Relaxed structures from a DFT study of the aqueous cleavage of the Ge-Ge bond of GeH(OH)2-GeH3 (a cluster model of germanium) by HF; 3 further explicit waters

They can include metastable forms and fragments. Learned potentials proposed many of the starting structures.

The reactants' complex (1 F, 2 Ge, 13 H and 5 O atoms, singlet), relaxed in B3LYP-D4 in a continuum of water:
21
pbc="F F F"
O 0.063 -1.486 0.395
Ge 1.21 -0.439 -0.549
O 0.135 0.845 -1.329
Ge 2.714 0.613 1.048
F -1.675 0.035 -2.676
O -0.841 2.356 0.659
O -1.248 0.123 2.182
O -1.838 -2.396 -1.376
H -0.603 -1.904 -0.208
H 1.711 -1.227 -1.769
H -0.219 1.477 -0.639
H 1.878 1.125 2.231
H 3.737 -0.43 1.526
H 3.428 1.779 0.348
H -0.894 0.404 -2.099
H -0.149 2.884 1.085
H -1.016 1.606 1.285
H -2.182 -0.135 2.221
H -0.824 -0.527 1.566
H -1.534 -3.107 -1.961
H -1.854 -1.594 -1.94

The products' complex (1 F, 2 Ge, 13 H and 5 O atoms, singlet), relaxed in B3LYP-D4 in a continuum of water:
21
pbc="F F F"
O -0.992 2.25 -1.376
Ge -1.985 1.135 -0.428
O -1.519 1.036 1.271
Ge -0.372 -2.799 1.269
F -1.603 -0.492 -1.107
O 1.135 1.378 1.639
O 1.617 1.518 -1.054
O 1.05 -1.012 -1.843
H -1.718 -2.242 1.759
H -3.471 1.357 -0.624
H -0.542 1.163 1.425
H 0.667 -1.669 1.205
H -0.547 -3.419 -0.128
H 0.116 -3.885 2.246
H 1.55 0.585 -1.389
H 1.431 1.484 0.703
H 1.326 2.229 2.063
H 1.409 -1.664 -1.221
H 2.364 1.928 -1.516
H 0.104 -0.948 -1.607
H -0.02 2.069 -1.287

An intermediate (1 F, 2 Ge, 13 H and 5 O atoms, singlet), relaxed in B3LYP-D4 in a continuum of water:
21
pbc="F F F"
O 2.043 0.187 1.086
Ge 1.116 -1.655 -0.153
O 1.159 -0.509 -1.576
Ge -0.809 -1.492 1.33
F 0.514 -3.043 -1.219
O -1.345 0.245 -2.381
O 0.594 2.423 0.731
O -1.894 1.797 -0.199
H 2.945 0.399 0.798
H 2.501 -2.227 0.177
H 1.576 0.333 -1.333
H -0.758 -0.21 2.172
H -2.077 -1.511 0.458
H -0.802 -2.727 2.25
H -1.894 -0.553 -2.415
H -1.751 1.211 -0.986
H -0.442 -0.077 -2.135
H 1.521 1.032 0.982
H 0.471 2.94 1.542
H -2.344 1.235 0.449
H -0.323 2.201 0.422

An intermediate (1 F, 2 Ge, 13 H and 5 O atoms, singlet), relaxed in B3LYP-D4 in a continuum of water:
21
pbc="F F F"
O -1.051 -1.39 -0.823
Ge 0.814 -1.526 -0.832
O 0.92 -0.026 -2.069
Ge 2.02 -0.369 0.937
F 0.513 -3.043 0.427
O -1.888 0.85 -0.017
O -1.333 1.052 2.523
O -0.175 2.209 -1.296
H -1.389 -2.108 -0.263
H 1.347 -2.55 -1.852
H 0.621 -0.281 -2.955
H 1.247 -0.501 2.266
H 2.216 1.128 0.627
H 3.407 -1.014 1.139
H -1.991 0.623 3.094
H -1.246 1.497 -0.515
H -1.583 -0.101 -0.328
H -1.689 0.922 0.974
H -0.505 0.569 2.69
H 0.287 1.383 -1.663
H -0.541 2.675 -2.063

An intermediate (1 F, 2 Ge, 13 H and 5 O atoms, singlet), relaxed in B3LYP-D4 in a continuum of water:
21
pbc="F F F"
O 1.707 -0.792 0.773
Ge 0.766 -0.266 2.19
O -0.948 0.012 1.792
Ge -1.043 -1.8 -1.345
F 0.75 -1.68 3.268
O -1.45 2.241 0.237
O 2.118 1.215 -1.085
O -0.323 1.289 -1.857
H 1.236 -1.467 0.235
H 1.395 0.916 2.895
H -1.325 -0.694 1.222
H 0.277 -2.503 -0.754
H -1.659 -3.138 -1.942
H -1.833 -1.883 0.052
H 2.746 0.922 -1.764
H -2.407 2.371 0.152
H -1.338 1.488 0.867
H 2.083 0.484 -0.421
H -0.815 1.71 -1.052
H -0.612 0.294 -1.858
H 0.678 1.28 -1.605
